Relaxed point defects in SiGaSeAs (R3m)

Each is one defect in a periodic cell, named by the atoms that it adds and removes. Nearby atoms may have rearranged, and its site needn't be the most stable one. Unless it was free, the lattice is the bulk crystal's, which may come from another functional.

One Ga vacancy (As12Ga11Se12Si12, charge -1), loosely relaxed in r2SCAN+rVV10:
47
Lattice="-7.4068 2.1382 -7.978 -1.8517 -7.4836 -7.978 -9.2585 1.0691 7.978" pbc="T T T"
Se -11.024 -4.302 -12.476
Se -7.469 -4.304 -12.475
As -5.531 -3.255 -9.112
As -12.967 -3.213 -9.079
As -9.27 -3.242 -9.123
As -7.412 -0.001 -8.997
As -3.653 -6.48 -8.895
Si -11.11 -4.303 -8.024
Si -7.406 -4.288 -8.033
Si -9.283 -1.128 -8.023
Si -14.782 -4.289 -7.946
Si -3.712 -4.293 -7.941
Si -7.42 2.021 -7.704
Ga -11.094 -4.256 -5.616
Ga -7.385 -4.244 -5.621
Ga -12.954 -1.061 -5.584
Ga -9.196 -1.033 -5.623
Ga -5.615 -1.03 -5.622
Ga -3.728 -4.34 -5.534
Ga -14.869 -4.222 -5.541
Se -7.407 0.294 -4.843
Se -11.082 0.011 -4.463
Se -7.42 -6.374 -4.438
Se -12.929 -3.209 -4.425
Se -9.239 -3.186 -4.447
Se -5.565 -3.151 -4.433
Se -1.854 -3.193 -4.438
Se -14.8 0.032 -4.424
Se -3.733 0.005 -4.441
As -7.414 -2.14 -1.098
As -3.724 -2.139 -1.079
As -9.26 1.046 -1.119
As -12.95 1.072 -1.083
As -5.556 1.052 -1.115
As -11.109 -2.166 -1.044
As -9.319 -5.398 -0.899
Si -9.241 -3.204 0.038
Si -5.568 -3.223 -0.014
Si -14.795 -0.059 -0.046
Si -11.103 -0.012 -0.017
Si -7.41 -0.005 -0.027
Si -3.739 -0.014 0.031
Ga -9.246 -3.271 2.445
Ga -11.139 0.009 2.382
Ga -7.399 0.018 2.376
Ga -3.635 0.073 2.435
Se -9.267 1.086 3.533

One Ga vacancy (As12Ga11Se12Si12, charge -3), relaxed in r2SCAN+rVV10:
47
Lattice="-7.4068 2.1382 -7.978 -1.8517 -7.4836 -7.978 -9.2585 1.0691 7.978" pbc="T T T"
Si -9.276 -5.347 -15.612
Se -11.066 -4.298 -12.371
Se -7.46 -4.312 -12.401
As -3.65 -6.438 -9.085
As -12.986 -3.202 -9.069
As -9.256 -3.185 -9.078
As -5.541 -3.195 -9.067
As -7.394 0.07 -9.06
Si -14.853 -4.251 -7.975
Si -11.114 -4.273 -8.023
Si -7.401 -4.275 -8.024
Si -3.717 -4.327 -7.985
Si -5.6 -1.063 -7.972
Si -9.206 -1.048 -7.985
Ga -3.705 -4.403 -5.578
Ga -11.104 -4.268 -5.63
Ga -7.394 -4.269 -5.623
Ga -14.917 -4.225 -5.572
Ga -12.945 -1.061 -5.605
Ga -9.144 -0.994 -5.578
Ga -5.653 -1.02 -5.57
Se -7.415 -6.416 -4.474
Se -12.947 -3.209 -4.458
Se -9.256 -3.209 -4.468
Se -5.548 -3.212 -4.467
Se -1.854 -3.216 -4.462
Se -14.81 0.005 -4.458
Se -11.094 0.013 -4.462
Se -3.706 0.003 -4.453
Se -7.396 0.053 -4.406
As -9.325 -5.383 -1.075
As -11.114 -2.16 -1.064
As -7.414 -2.158 -1.095
As -3.683 -2.123 -1.062
As -12.984 1.079 -1.056
As -9.27 1.062 -1.102
As -5.544 1.062 -1.097
Si -9.253 -3.257 -0.002
Si -5.547 -3.204 -0.017
Si -11.124 -0.012 -0.019
Si -7.406 -0.013 -0.041
Si -3.658 0.034 -0.013
Ga -7.403 -0.006 2.349
Ga -9.266 -3.331 2.403
Ga -11.132 -0.014 2.369
Ga -3.582 0.063 2.397
Se -9.26 1.068 3.516

One Ga vacancy (As12Ga11Se12Si12, charge -2, atomic moments summing to 0.5 μB), loosely relaxed in r2SCAN+rVV10:
47
Lattice="-7.4068 2.1382 -7.978 -1.8517 -7.4836 -7.978 -9.2585 1.0691 7.978" pbc="T T T"
Se -11.02 -4.317 -12.487
Se -7.508 -4.33 -12.509
As -12.974 -3.207 -9.083
As -9.258 -3.211 -9.107
As -5.543 -3.215 -9.103
As -3.645 -6.446 -8.967
As -7.403 0.047 -8.978
Si -14.809 -4.275 -7.962
Si -11.109 -4.279 -8.023
Si -7.401 -4.279 -8.028
Si -3.719 -4.282 -7.961
Si -9.256 -1.096 -7.987
Si -5.552 -1.097 -7.983
Si -7.409 2.106 -7.66
Ga -3.719 -4.35 -5.553
Ga -11.104 -4.27 -5.62
Ga -7.395 -4.268 -5.619
Ga -14.885 -4.233 -5.558
Ga -12.955 -1.066 -5.596
Ga -5.622 -1.05 -5.58
Ga -9.186 -1.04 -5.583
Se -7.402 0.18 -4.647
Se -11.101 0.003 -4.454
Se -7.42 -6.403 -4.445
Se -12.943 -3.211 -4.434
Se -9.253 -3.219 -4.439
Se -5.57 -3.203 -4.422
Se -1.847 -3.202 -4.443
Se -14.804 0.016 -4.432
Se -3.706 -0.001 -4.441
As -11.115 -2.145 -1.064
As -7.409 -2.145 -1.104
As -3.699 -2.132 -1.076
As -12.964 1.075 -1.081
As -9.261 1.064 -1.113
As -5.55 1.065 -1.119
As -9.318 -5.38 -0.979
Si -9.25 -3.21 0.014
Si -5.554 -3.213 -0.021
Si -11.111 0 -0.019
Si -7.403 -0.005 -0.039
Si -3.707 0.01 0.006
Ga -9.251 -3.287 2.418
Ga -11.125 -0.003 2.375
Ga -7.401 0.002 2.36
Ga -3.626 0.054 2.411
Se -9.259 1.071 3.532

One Si vacancy (As12Ga12Se12Si11, charge -2), loosely relaxed in r2SCAN+rVV10:
47
Lattice="-7.4068 2.1382 -7.978 -1.8517 -7.4836 -7.978 -9.2585 1.0691 7.978" pbc="T T T"
Se -10.636 -4.546 -13.134
Se -7.464 -4.313 -12.384
As -3.782 -6.335 -9.114
As -5.616 -3.102 -9.078
As -12.99 -3.209 -8.971
As -9.291 -3.195 -9.018
As -7.463 0.11 -8.719
Si -7.413 -4.258 -7.984
Si -11.121 -4.27 -7.915
Si -12.973 -1.056 -7.928
Si -9.296 -1.102 -7.865
Si -14.831 -4.249 -7.836
Si -5.592 -1.06 -7.842
Ga -2.094 -7.319 -7.627
Ga -3.648 -4.355 -5.668
Ga -7.368 -4.28 -5.575
Ga -11.096 -4.285 -5.521
Ga -12.924 -1.056 -5.528
Ga -9.157 -1.089 -5.46
Ga -14.864 -4.24 -5.442
Ga -5.583 -1.105 -5.444
Se -7.289 -6.431 -4.426
Se -5.467 -3.346 -4.378
Se -1.86 -3.235 -4.394
Se -14.779 0.027 -4.362
Se -11.061 0.035 -4.397
Se -7.369 -0.012 -4.376
Se -9.223 -3.285 -4.338
Se -12.918 -3.183 -4.34
Se -3.677 -0.022 -4.333
As -5.628 1.106 -1.125
As -3.709 -2.154 -1.037
As -11.104 -2.105 -1.039
As -7.42 -2.123 -1.029
As -13.018 1.11 -0.964
As -9.308 1.093 -1.029
As -9.353 -5.339 -0.78
Si -13.042 -3.146 -0.069
Si -3.764 0.051 -0.088
Si -7.43 0.027 0.012
Si -9.257 -3.158 0.106
Si -11.149 0.014 0.055
Ga -3.602 -0.004 2.295
Ga -11.106 -0.016 2.448
Ga -7.347 0.001 2.413
Ga -9.228 -3.286 2.497
Se -9.22 1.045 3.608

One Si vacancy (As12Ga12Se12Si11, charge -4), loosely relaxed in r2SCAN+rVV10:
47
Lattice="-7.4068 2.1382 -7.978 -1.8517 -7.4836 -7.978 -9.2585 1.0691 7.978" pbc="T T T"
Ga -9.349 -5.241 -15.252
Se -7.438 -4.319 -12.38
Se -11.133 -4.271 -12.236
As -3.745 -6.395 -9.147
As -12.955 -3.202 -8.998
As -9.254 -3.196 -9.024
As -5.534 -3.18 -8.995
As -7.401 0.098 -8.949
Si -3.735 -4.375 -7.974
Si -11.093 -4.277 -7.956
Si -7.393 -4.269 -7.975
Si -12.942 -1.052 -7.952
Si -9.184 -1.052 -7.956
Si -14.838 -4.234 -7.935
Si -5.628 -1.049 -7.935
Ga -3.692 -4.437 -5.557
Ga -11.088 -4.271 -5.564
Ga -7.385 -4.274 -5.575
Ga -12.937 -1.048 -5.565
Ga -9.14 -1.013 -5.554
Ga -14.88 -4.232 -5.535
Ga -5.636 -1.031 -5.548
Se -7.403 -6.433 -4.441
Se -12.93 -3.193 -4.405
Se -9.237 -3.213 -4.4
Se -5.534 -3.215 -4.431
Se -1.852 -3.238 -4.42
Se -14.807 -0.008 -4.395
Se -11.079 0.02 -4.426
Se -3.71 0.002 -4.394
Se -7.389 0.076 -4.414
As -9.273 -5.375 -1.008
As -11.114 -2.171 -0.998
As -7.406 -2.13 -1.037
As -3.672 -2.116 -1.014
As -12.993 1.087 -0.999
As -9.287 1.058 -1.03
As -5.566 1.063 -1.028
Si -9.224 -3.273 0.023
Si -11.145 -0.018 0.037
Si -7.422 0.002 0.027
Si -3.638 0.064 -0.008
Ga -9.252 -3.329 2.425
Ga -11.144 -0.025 2.425
Ga -7.405 -0.019 2.408
Ga -3.553 0.065 2.411
Se -9.262 1.055 3.576

One Si vacancy (As12Ga12Se12Si11, charge -3, atomic moments summing to 0.5 μB), loosely relaxed in r2SCAN+rVV10:
47
Lattice="-7.4068 2.1382 -7.978 -1.8517 -7.4836 -7.978 -9.2585 1.0691 7.978" pbc="T T T"
Ga -9.25 -5.344 -15.48
Se -11.043 -4.311 -12.432
Se -7.47 -4.322 -12.447
As -3.694 -6.414 -8.963
As -12.942 -3.207 -9.008
As -9.256 -3.221 -9.028
As -5.539 -3.204 -9.038
As -7.406 0.013 -8.952
Si -11.095 -4.29 -7.951
Si -7.389 -4.271 -7.964
Si -12.948 -1.059 -7.952
Si -3.737 -4.305 -7.933
Si -14.809 -4.247 -7.93
Si -9.223 -1.093 -7.943
Si -5.596 -1.097 -7.936
Ga -11.096 -4.272 -5.554
Ga -7.395 -4.262 -5.556
Ga -12.94 -1.059 -5.553
Ga -3.713 -4.361 -5.534
Ga -14.872 -4.226 -5.531
Ga -9.171 -1.028 -5.543
Ga -5.633 -1.036 -5.538
Se -7.403 0.095 -4.476
Se -7.413 -6.405 -4.396
Se -12.936 -3.202 -4.387
Se -9.257 -3.21 -4.384
Se -5.551 -3.2 -4.391
Se -1.844 -3.215 -4.405
Se -14.8 0.015 -4.394
Se -11.09 0.014 -4.412
Se -3.714 0.012 -4.393
As -5.567 1.079 -1.053
As -9.254 -5.335 -0.97
As -11.12 -2.159 -1.016
As -7.403 -2.116 -1.041
As -3.679 -2.117 -1.011
As -12.988 1.075 -1.007
As -9.281 1.054 -1.034
Si -9.231 -3.214 0.046
Si -11.136 -0.02 0.036
Si -7.406 0.012 0.026
Si -3.698 0.045 0.036
Ga -9.247 -3.295 2.443
Ga -11.145 -0.012 2.428
Ga -7.401 0.008 2.42
Ga -3.622 0.06 2.436
Se -9.273 1.063 3.586

One As vacancy (As11Ga12Se12Si12, charge +1), relaxed in r2SCAN+rVV10:
47
Lattice="-7.4068 2.1382 -7.978 -1.8517 -7.4836 -7.978 -9.2585 1.0691 7.978" pbc="T T T"
Si -9.263 -5.343 -15.882
Ga -9.205 -5.31 -13.478
Se -11.107 -4.263 -12.399
Se -7.374 -4.273 -12.295
As -13.021 -3.213 -9.087
As -9.259 -3.199 -9.088
As -5.563 -3.204 -9.081
As -7.386 0.054 -9.051
As -3.647 -6.397 -9.048
Si -14.837 -4.277 -7.956
Si -11.117 -4.282 -8.02
Si -7.415 -4.285 -8.004
Si -3.722 -4.266 -7.981
Si -9.268 -1.059 -7.995
Ga -14.816 -4.271 -5.554
Ga -11.099 -4.28 -5.621
Ga -7.411 -4.275 -5.607
Ga -3.72 -4.259 -5.586
Ga -12.959 -1.07 -5.606
Ga -9.257 -1.077 -5.594
Ga -5.542 -1.077 -5.599
Se -7.411 -6.412 -4.436
Se -12.941 -3.207 -4.436
Se -9.259 -3.217 -4.422
Se -5.569 -3.201 -4.41
Se -1.855 -3.196 -4.426
Se -14.799 0.01 -4.421
Se -11.107 0.002 -4.433
Se -7.397 -0.004 -4.431
Se -3.688 -0.011 -4.423
As -11.112 -2.191 -1.102
As -7.448 -2.19 -1.104
As -3.708 -2.135 -1.093
As -13.011 1.092 -1.127
As -9.26 1.068 -1.126
As -5.555 1.061 -1.112
Si -5.563 -3.215 -0.027
Si -14.819 -0.006 -0.015
Si -11.103 0.01 -0.037
Si -7.417 -0.005 -0.035
Si -3.685 -0.009 -0.022
Si -9.277 -3.191 0.056
Ga -11.096 0.007 2.366
Ga -7.408 0 2.363
Ga -3.697 0.003 2.378
Ga -9.251 -3.234 2.46
Se -9.248 1.075 3.543

One As vacancy (As11Ga12Se12Si12, charge -1), loosely relaxed in r2SCAN+rVV10:
47
Lattice="-7.4068 2.1382 -7.978 -1.8517 -7.4836 -7.978 -9.2585 1.0691 7.978" pbc="T T T"
Ga -9.233 -5.279 -13.542
Se -11.127 -4.232 -12.384
Se -7.393 -4.35 -12.215
As -5.597 -3.094 -9.085
As -3.765 -6.341 -9.019
As -12.923 -3.199 -9.044
As -9.245 -3.129 -9.037
As -7.35 0.26 -8.996
Si -11.085 -4.278 -7.982
Si -7.416 -4.264 -8.012
Si -9.211 -0.951 -7.975
Si -14.895 -3.951 -7.93
Ga -11.101 -4.289 -5.59
Ga -7.404 -4.268 -5.613
Ga -3.74 -4.253 -5.64
Ga -12.922 -1.085 -5.623
Ga -9.273 -1.047 -5.577
Ga -5.56 -1.045 -5.594
Ga -14.805 -4.263 -5.542
Se -1.783 -3.274 -4.553
Se -14.854 -0.073 -4.528
Se -7.451 -6.413 -4.432
Se -12.922 -3.203 -4.388
Se -9.248 -3.209 -4.419
Se -5.565 -3.187 -4.412
Se -11.121 0.014 -4.375
Se -7.419 0.03 -4.425
Se -3.661 -0.032 -4.433
As -3.675 -2.086 -1.091
As -5.593 1.025 -1.06
As -9.256 1.065 -1.103
As -13.012 1.251 -1.055
As -7.503 -2.353 -1.04
As -11.051 -2.278 -1.047
Si -13.013 -3.115 -0.055
Si -11.118 -0.022 -0.065
Si -11.011 -6.022 0.016
Si -9.248 -4.147 -0.045
Si -5.512 -3.193 -0.049
Si -7.475 -0.137 -0.043
Si -3.722 0.019 0.021
Si -14.822 0.118 -0.011
Ga -9.24 -3.448 2.277
Ga -11.076 -0.019 2.328
Ga -7.433 -0.036 2.34
Ga -3.709 0.006 2.416
Se -9.244 1.054 3.559

One As vacancy (As11Ga12Se12Si12, charge -3), relaxed in r2SCAN+rVV10:
47
Lattice="-7.4068 2.1382 -7.978 -1.8517 -7.4836 -7.978 -9.2585 1.0691 7.978" pbc="T T T"
Ga -9.165 -5.3 -13.697
Se -11.075 -4.281 -12.446
Se -7.404 -4.282 -12.28
As -5.565 -3.191 -9.064
As -3.593 -6.439 -8.99
As -13.082 -3.231 -8.957
As -9.296 -3.185 -9.012
As -7.39 0.104 -8.971
Si -11.174 -4.26 -7.96
Si -7.414 -4.261 -7.992
Si -15.273 -4.017 -8.01
Si -9.229 -1.037 -7.966
Ga -3.698 -4.273 -5.653
Ga -14.865 -4.259 -5.649
Ga -11.13 -4.274 -5.569
Ga -7.403 -4.268 -5.592
Ga -12.957 -1.067 -5.609
Ga -9.258 -1.064 -5.571
Ga -5.547 -1.072 -5.619
Se -1.805 -3.244 -4.501
Se -14.856 -0.028 -4.482
Se -7.396 0.026 -4.451
Se -7.407 -6.407 -4.404
Se -12.978 -3.201 -4.404
Se -9.253 -3.218 -4.383
Se -5.541 -3.213 -4.413
Se -11.115 0.007 -4.387
Se -3.707 -0.001 -4.409
As -3.688 -2.125 -1.056
As -11.034 -2.173 -1.012
As -7.483 -2.19 -0.987
As -9.286 1.08 -1.028
As -5.564 1.063 -1.035
As -12.983 1.198 -1
Si -9.252 -3.826 -0.193
Si -10.621 -6.149 -0.124
Si -12.941 -3.203 -0.073
Si -5.569 -3.202 -0.031
Si -14.808 0.023 -0.043
Si -11.166 -0.001 -0.006
Si -7.431 -0.033 0.009
Si -3.654 0.026 -0.012
Ga -9.249 -3.351 2.203
Ga -11.113 0.005 2.379
Ga -7.42 0.001 2.391
Ga -3.691 -0.003 2.381
Se -9.255 1.074 3.604

One As vacancy (As11Ga12Se12Si12, charge -2, atomic moments summing to 0.5 μB), loosely relaxed in r2SCAN+rVV10:
47
Lattice="-7.4068 2.1382 -7.978 -1.8517 -7.4836 -7.978 -9.2585 1.0691 7.978" pbc="T T T"
Ga -9.25 -5.316 -13.544
Se -11.13 -4.23 -12.38
Se -7.398 -4.338 -12.253
As -5.598 -3.097 -9.071
As -3.707 -6.347 -9.015
As -12.96 -3.19 -9.008
As -9.26 -3.139 -9.015
As -7.376 0.205 -8.978
Si -11.108 -4.264 -7.966
Si -7.409 -4.238 -7.993
Si -9.221 -0.973 -7.952
Si -14.946 -3.989 -7.916
Ga -3.733 -4.256 -5.663
Ga -11.114 -4.284 -5.574
Ga -7.405 -4.263 -5.594
Ga -12.924 -1.077 -5.621
Ga -9.268 -1.051 -5.552
Ga -5.556 -1.039 -5.584
Ga -14.803 -4.282 -5.54
Se -1.757 -3.284 -4.612
Se -14.887 -0.082 -4.574
Se -7.449 -6.413 -4.423
Se -12.93 -3.194 -4.369
Se -9.254 -3.214 -4.392
Se -5.552 -3.189 -4.409
Se -11.12 0.025 -4.367
Se -7.414 0.009 -4.385
Se -3.667 -0.041 -4.395
As -3.664 -2.086 -1.069
As -9.258 1.085 -1.073
As -7.492 -2.285 -1.004
As -11.046 -2.199 -1.036
As -5.567 1.069 -1.045
As -13.016 1.27 -1.039
Si -9.234 -4.24 -0.192
Si -12.979 -3.104 -0.079
Si -11.156 0.003 -0.078
Si -10.967 -6.109 0.025
Si -5.531 -3.168 -0.045
Si -7.439 -0.102 -0.046
Si -3.69 0.043 0.01
Si -14.818 0.11 -0.007
Ga -9.24 -3.481 2.134
Ga -11.1 -0.009 2.312
Ga -7.432 -0.026 2.334
Ga -3.706 0.014 2.408
Se -9.256 1.047 3.56

One Se vacancy (As12Ga12Se11Si12, charge -2), loosely relaxed in r2SCAN+rVV10:
47
Lattice="-7.4068 2.1382 -7.978 -1.8517 -7.4836 -7.978 -9.2585 1.0691 7.978" pbc="T T T"
Ga -9.145 -4.891 -13.582
Se -11.21 -4.212 -12.376
As -3.719 -6.395 -9.089
As -12.95 -3.215 -9.08
As -9.246 -3.226 -9.057
As -5.56 -3.229 -9.06
As -7.424 -0.003 -9.114
Si -14.807 -4.321 -8.006
Si -11.107 -4.293 -7.993
Si -7.404 -4.295 -7.964
Si -3.711 -4.288 -7.954
Si -12.959 -1.093 -7.963
Si -9.253 -1.068 -8.016
Ga -11.064 -4.252 -5.602
Ga -7.384 -4.255 -5.568
Ga -14.927 -3.886 -5.614
Ga -16.645 -1.993 -5.55
Ga -12.965 -1.054 -5.553
Ga -9.19 -0.943 -5.615
Ga -5.563 -0.934 -5.633
Ga -3.698 -4.209 -5.545
Se -1.775 -3.273 -4.463
Se -7.358 0.249 -4.506
Se -3.752 0.207 -4.495
Se -7.448 -6.43 -4.434
Se -12.871 -3.2 -4.419
Se -9.209 -3.121 -4.446
Se -5.566 -3.079 -4.433
Se -14.908 -0.149 -4.445
Se -11.085 0.046 -4.433
As -9.258 -5.411 -1.189
As -3.72 -2.144 -1.098
As -12.929 1.02 -1.12
As -5.594 1.052 -1.06
As -11.061 -2.2 -0.989
As -7.458 -2.203 -1.008
As -9.267 1.032 -1.045
Si -14.823 0.004 -0.055
Si -7.427 -0.055 0.039
Si -11.12 -0.045 0.037
Si -3.704 -0.002 -0.03
Si -0.014 -0.01 -0.023
Si -9.258 -3.389 0.106
Ga -7.467 -0.119 2.438
Ga -11.16 -0.004 2.438
Ga -3.717 0.04 2.366
Se -9.272 1.088 3.552

One Se vacancy (As12Ga12Se11Si12, charge -4), loosely relaxed in r2SCAN+rVV10:
47
Lattice="-7.4068 2.1382 -7.978 -1.8517 -7.4836 -7.978 -9.2585 1.0691 7.978" pbc="T T T"
Si -9.236 -5.333 -15.893
Ga -8.741 -5.026 -13.494
Se -11.091 -4.301 -12.404
As -3.693 -6.397 -9.074
As -12.978 -3.216 -9.061
As -9.251 -3.208 -9.067
As -7.4 0.011 -9.091
As -5.537 -3.191 -9.047
Si -11.125 -4.276 -8.007
Si -7.391 -4.263 -7.983
Si -9.24 -1.055 -8.012
Si -14.874 -4.235 -7.884
Ga -11.156 -4.268 -5.613
Ga -7.389 -4.263 -5.591
Ga -3.636 -4.314 -5.556
Ga -13.011 -1.104 -5.586
Ga -9.203 -1.029 -5.612
Ga -5.545 -0.995 -5.568
Ga -15.381 -3.983 -5.484
Ga -16.66 -1.692 -5.505
Se -7.417 -6.418 -4.467
Se -13.024 -3.257 -4.502
Se -9.264 -3.202 -4.465
Se -5.536 -3.189 -4.455
Se -14.851 -0.024 -4.473
Se -11.113 -0.005 -4.473
Se -7.41 0.052 -4.451
Se -1.782 -3.255 -4.44
Se -3.687 0.032 -4.438
As -9.273 -5.333 -1.154
As -7.419 -2.15 -1.093
As -11.107 -2.133 -1.084
As -3.713 -2.126 -1.089
As -12.963 1.104 -1.058
As -9.294 1.06 -1.078
As -5.554 1.088 -1.088
Si -12.942 -3.21 0.009
Si -5.56 -3.214 -0.005
Si -14.818 0.031 0.001
Si -11.143 -0.019 0.017
Si -7.412 -0.014 -0.034
Si -3.692 0.02 -0.023
Si -9.271 -3.251 0.072
Ga -7.413 -0.056 2.359
Ga -11.158 -0.049 2.411
Ga -3.648 0.026 2.376
Se -9.261 1.062 3.504

One Se vacancy (As12Ga12Se11Si12, charge -3, atomic moments summing to 0.5 μB), loosely relaxed in r2SCAN+rVV10:
47
Lattice="-7.4068 2.1382 -7.978 -1.8517 -7.4836 -7.978 -9.2585 1.0691 7.978" pbc="T T T"
Ga -9.095 -4.958 -13.597
Se -11.175 -4.215 -12.41
As -3.74 -6.384 -9.101
As -12.944 -3.192 -9.095
As -9.254 -3.225 -9.069
As -5.558 -3.213 -9.065
As -7.418 -0.021 -9.134
Si -14.789 -4.34 -8.019
Si -11.118 -4.294 -8.01
Si -7.401 -4.279 -7.977
Si -12.963 -1.072 -7.958
Si -9.252 -1.066 -8.029
Si -3.717 -4.28 -7.95
Ga -11.09 -4.268 -5.62
Ga -7.38 -4.23 -5.587
Ga -14.956 -3.907 -5.628
Ga -12.982 -1.025 -5.566
Ga -9.192 -0.966 -5.628
Ga -5.543 -0.927 -5.621
Ga -3.69 -4.195 -5.547
Ga -16.646 -2.056 -5.405
Se -9.232 -3.143 -4.467
Se -14.872 -0.079 -4.456
Se -11.071 0.038 -4.452
Se -7.372 0.203 -4.503
Se -3.743 0.215 -4.479
Se -7.42 -6.384 -4.437
Se -12.877 -3.187 -4.449
Se -1.822 -3.214 -4.45
Se -5.576 -3.08 -4.437
As -9.264 -5.429 -1.163
As -3.717 -2.135 -1.1
As -12.94 0.996 -1.147
As -9.279 1.032 -1.052
As -5.579 1.063 -1.07
As -7.497 -2.215 -0.955
As -11.039 -2.216 -0.944
Si -14.823 0.016 -0.045
Si -11.133 -0.041 0.038
Si -7.42 -0.04 0.029
Si -3.706 0.002 -0.025
Si -0.043 -0.034 -0.03
Si -9.266 -3.441 0.207
Ga -7.414 -0.095 2.418
Ga -11.178 0.001 2.433
Ga -3.705 0.047 2.369
Se -9.263 1.077 3.529

One interstitial Ga atom (As12Ga13Se12Si12, charge +3), relaxed in r2SCAN+rVV10:
49
Lattice="-7.4068 2.1382 -7.978 -1.8517 -7.4836 -7.978 -9.2585 1.0691 7.978" pbc="T T T"
Ga -9.272 -5.359 -13.572
Se -11.118 -4.269 -12.398
Se -7.424 -4.295 -12.389
As -3.708 -6.462 -9.153
As -9.281 -3.211 -9.158
As -7.448 0.02 -9.159
As -5.544 -3.206 -9.113
As -12.985 -3.09 -8.77
Si -7.42 -4.288 -8.111
Si -14.897 -4.323 -7.98
Si -11.051 -4.301 -7.996
Si -9.204 -1.126 -8.024
Si -12.971 -1.07 -7.494
Ga -7.572 -4.374 -5.731
Ga -3.537 -4.38 -5.727
Ga -5.564 -0.89 -5.739
Ga -11.141 -4.275 -5.573
Ga -9.266 -1.074 -5.601
Ga -14.815 -4.284 -5.547
Ga -12.953 -1.073 -5.137
Se -5.561 -3.215 -4.838
Se -7.405 -6.402 -4.429
Se -9.254 -3.215 -4.442
Se -1.875 -3.207 -4.429
Se -7.401 -0.026 -4.431
Se -3.72 -0.042 -4.429
Se -12.969 -3.309 -4.279
Se -14.893 0.04 -4.279
Se -11.005 0.063 -4.312
Ga -5.578 -3.212 -2.409
As -11.07 -2.129 -1.176
As -12.932 1.095 -1.182
As -5.565 1.054 -1.184
As -9.298 -5.37 -1.103
As -9.268 1.065 -1.126
As -7.317 -2.205 -0.797
As -3.82 -2.196 -0.8
Si -12.925 -3.239 -0.133
Si -14.818 0.034 -0.143
Si -11.124 -0.013 -0.051
Si -9.329 -3.264 -0.003
Si -0.045 -0.032 -0.028
Si -7.391 0.068 -0.018
Si -3.722 0.078 -0.033
Ga -11.125 -0.013 2.344
Ga -9.248 -3.217 2.428
Ga -7.409 -0.025 2.409
Ga -3.707 0.002 2.382
Se -9.274 1.057 3.522

One interstitial Ga atom (As12Ga13Se12Si12, charge -1), loosely relaxed in r2SCAN+rVV10:
49
Lattice="-7.4068 2.1382 -7.978 -1.8517 -7.4836 -7.978 -9.2585 1.0691 7.978" pbc="T T T"
Ga -9.296 -5.343 -13.602
Se -11.142 -4.293 -12.407
Se -7.437 -4.295 -12.418
As -7.626 0.074 -9.155
As -3.713 -6.355 -9.102
As -5.636 -3.175 -9.077
As -12.997 -3.261 -9.036
As -9.331 -3.23 -9.044
Si -5.764 -0.956 -8.115
Si -14.867 -4.349 -7.998
Si -7.448 -4.294 -8.016
Si -3.77 -4.211 -7.953
Si -9.351 -1.071 -8.008
Si -11.146 -4.323 -7.947
Ga -5.519 -1.102 -5.699
Ga -14.837 -4.284 -5.599
Ga -11.137 -4.274 -5.559
Ga -7.445 -4.298 -5.622
Ga -3.743 -4.221 -5.579
Ga -12.977 -1.065 -5.607
Ga -9.272 -1.048 -5.612
Se -7.426 -6.428 -4.466
Se -7.414 0.003 -4.458
Se -12.991 -3.191 -4.411
Se -9.274 -3.184 -4.43
Se -5.624 -3.198 -4.429
Se -14.824 -0.002 -4.424
Se -11.127 0.014 -4.441
Se -3.748 0.036 -4.336
Se -1.884 -3.328 -4.249
As -9.259 -5.371 -1.088
As -7.427 -2.175 -1.082
As -3.777 -2.15 -1.101
As -13.095 1.064 -1.149
As -5.506 1.088 -1.142
As -11.074 -2.104 -1.027
As -9.278 1.028 -1.04
Si -7.352 0.014 -0.075
Si -3.691 0.012 -0.058
Si -11.156 -6.39 -0.049
Si -9.265 -3.251 0.02
Si -5.598 -3.249 -0.021
Si -9.944 -0.597 0.582
Ga -12.547 -0.565 0.661
Ga -7.478 -0.034 2.318
Ga -3.715 0.012 2.342
Ga -9.293 -3.177 2.401
Ga -11.07 -0.057 2.698
Se -9.178 1.12 3.681

One interstitial Ga atom (As12Ga13Se12Si12, charge -3), loosely relaxed in r2SCAN+rVV10:
49
Lattice="-7.4068 2.1382 -7.978 -1.8517 -7.4836 -7.978 -9.2585 1.0691 7.978" pbc="T T T"
Ga -9.271 -5.38 -13.523
Se -11.118 -4.236 -12.353
Se -7.355 -4.228 -12.352
As -12.938 -3.185 -9.158
As -3.784 -6.484 -9.087
As -5.546 -3.264 -9.057
As -9.243 -3.133 -9.104
As -7.252 0.146 -9.11
Si -14.804 -4.26 -8.102
Si -11.098 -4.241 -8.101
Si -3.745 -4.394 -8.008
Si -7.444 -4.236 -8.004
Si -5.589 -1.092 -8.025
Si -10.328 -1.643 -7.584
Ga -8.858 1.111 -7.455
Ga -14.914 -4.279 -5.735
Ga -11.109 -4.149 -5.719
Ga -12.892 -1.086 -5.692
Ga -5.557 -1.013 -5.654
Ga -7.431 -4.26 -5.609
Ga -3.704 -4.282 -5.619
Ga -9.266 -0.911 -5.611
Se -7.4 -6.399 -4.465
Se -12.986 -3.191 -4.508
Se -5.548 -3.195 -4.472
Se -14.791 0.039 -4.482
Se -3.688 0.031 -4.491
Se -9.268 -3.195 -4.442
Se -1.854 -3.164 -4.448
Se -11.166 0.048 -4.369
Se -7.366 -0.054 -4.327
As -9.24 -5.264 -1.13
As -11.152 -2.207 -1.07
As -7.487 -2.095 -1.099
As -3.772 -2.08 -1.135
As -12.964 1.015 -1.096
As -9.321 1.027 -1.149
As -5.71 1.15 -1.143
Si -5.574 -3.215 -0.091
Si -11.122 -0.052 -0.068
Si -7.487 0.03 -0.057
Si -3.846 0.112 -0.101
Si -9.261 -3.184 0.002
Si -15.467 2.684 0.4
Ga -11.093 0.028 2.32
Ga -7.406 0.048 2.338
Ga -3.611 -0.03 2.285
Ga -9.246 -3.192 2.39
Se -9.266 1.133 3.471
